Relaxed crystal structures

FeVTe2 (P21/c), relaxed in r2SCAN:
{"group": "P2_1/c", "cell": {"a": 8.416, "b": 6.479, "c": 8.227, "beta": 116.34}, "sites": [["Fe", "4e", 0.1114, 0.1258, 0.0609], ["V", "4e", 0.0194, 0.5398, 0.8078], ["Te", "4e", 0.2079, 0.7312, 0.1385], ["Te", "4e", 0.2953, 0.2444, 0.396]]}
